Relaxed structures: K0.5Ag0.5TaO3/AgTaO3 on K0.5Ag0.5TaO3(001)

Each layer is strained to the substrate's lattice, and an alloy is one ordered cell. In a superlattice, the layers' middles were held while the interfaces relaxed.

Bulk AgTaO3, strained in its (001) plane, started from a⁻a⁻c⁺ tilts (AgTaO3), relaxed in r2SCAN:
{"group": "Pnma", "cell": {"a": 5.598, "b": 7.803, "c": 5.598}, "sites": [["Ag", "4c", 0.0017, 0.75, 0.4972], ["O", "4c", 0.0016, 0.25, 0.0666], ["O", "8d", 0.2448, 0.0335, 0.7447], ["Ta", "4a", 0, 0, 0]]}

Bulk AgTaO3, strained in its (001) plane, started from a⁻a⁻c⁻ tilts (AgTaO3), relaxed in r2SCAN:
{"group": "C2/c", "cell": {"a": 9.556, "b": 5.598, "c": 5.598, "beta": 125.08}, "sites": [["Ag", "4e", 0, 0.2508, 0.75], ["O", "4e", 0, 0.1896, 0.25], ["O", "8f", 0.2199, 0.4793, 0.7409], ["Ta", "4d", 0.25, 0.25, 0.5]]}

A superlattice of the two layers (17 Ag, 7 K, 72 O and 24 Ta atoms), relaxed in r2SCAN:
120
Lattice="5.598 0 0 0 5.598 0 0 0.2904 47.3727" pbc="T T T"
O 4.053 1.263 0.116
O 4.297 4.09 0.13
Ag 5.59 2.897 1.936
O 0.27 0.043 1.952
Ag 2.799 0.089 1.95
O 2.533 2.753 1.958
O 4.372 1.633 3.714
O 4.03 4.427 3.677
Ta 0.013 0.166 3.912
Ta 2.794 2.96 3.907
O 1.563 1.3 4.139
O 1.237 4.1 4.101
Ag 2.804 0.103 5.876
O 5.269 0.063 5.864
O 3.124 2.885 5.864
Ag 5.597 2.906 5.873
O 1.284 1.62 7.584
O 1.515 4.419 7.584
Ta 0 0.106 7.819
Ta 2.799 2.905 7.819
O 4.083 1.391 8.055
O 4.314 4.19 8.055
O 0.338 0.132 9.774
Ag 2.803 0.132 9.774
O 2.461 2.931 9.774
Ag 5.594 2.931 9.774
O 4.314 1.672 11.494
O 4.083 4.471 11.494
Ta 0 0.158 11.729
Ta 2.799 2.957 11.729
O 1.515 1.443 11.964
O 1.284 4.242 11.964
Ag 2.795 0.185 13.684
O 5.26 0.185 13.684
Ag 0.004 2.984 13.684
O 3.137 2.984 13.684
O 1.241 1.763 15.431
O 1.559 4.563 15.402
Ta 0.013 0.111 15.631
Ta 2.798 2.916 15.636
O 4.365 4.242 15.845
O 4.036 1.447 15.87
O 0.283 0.233 17.587
Ag 2.801 0.187 17.591
Ag 5.589 2.976 17.607
O 2.517 3.114 17.581
O 4.292 1.781 19.395
O 4.054 4.609 19.412
Ta 0.004 0.196 19.546
Ta 2.789 3.001 19.542
O 1.49 1.573 19.645
O 1.256 4.34 19.76
K 2.795 0.239 21.535
O 5.483 0.348 21.525
Ag 5.597 3.026 21.548
O 2.972 3.051 21.522
O 1.384 4.459 23.42
Ta 5.59 0.258 23.507
O 1.431 1.658 23.459
Ta 2.802 3.056 23.508
O 4.229 1.706 23.609
O 4.176 4.509 23.557
O 0.06 0.261 25.494
K 2.799 0.28 25.497
Ag 0.003 3.074 25.497
O 2.722 3.1 25.493
O 4.199 1.686 27.442
Ta 0.006 0.284 27.479
O 1.403 1.68 27.502
Ta 2.798 3.086 27.48
O 1.399 4.483 27.52
O 4.195 4.486 27.458
K 2.801 0.289 29.467
O 5.581 0.292 29.467
O 2.822 3.083 29.466
Ag 5.596 3.086 29.467
Ta 0 0.29 31.453
O 1.401 1.689 31.45
O 4.197 1.688 31.453
Ta 2.799 3.089 31.453
O 1.401 4.491 31.453
O 4.197 4.49 31.456
O 0.001 0.293 33.443
K 2.799 0.29 33.443
Ag 0 3.089 33.443
O 2.797 3.088 33.443
Ta 0 0.29 35.433
O 1.401 1.689 35.436
O 4.197 1.688 35.433
Ta 2.799 3.089 35.433
O 1.401 4.491 35.433
O 4.197 4.49 35.43
K 2.799 0.29 37.423
O 5.597 0.288 37.423
Ag 0 3.089 37.423
O 2.801 3.091 37.423
Ta 0.007 0.292 39.414
O 1.4 1.689 39.386
O 4.196 1.688 39.426
Ta 2.799 3.089 39.413
O 1.402 4.492 39.399
O 4.198 4.489 39.439
O 0.049 0.308 41.403
K 2.8 0.294 41.4
Ag 0.004 3.098 41.4
O 2.736 3.074 41.403
O 4.181 1.665 43.348
O 4.224 4.468 43.301
Ta 5.592 0.311 43.393
Ta 2.804 3.111 43.391
O 1.426 4.506 43.434
O 1.388 1.705 43.47
K 2.795 0.328 45.369
Ag 0 3.138 45.357
O 2.958 3.114 45.381
O 5.493 5.821 45.379
O 1.255 1.826 47.155
O 1.497 4.596 47.274
Ta 0 0.368 47.363
Ta 2.786 3.161 47.365
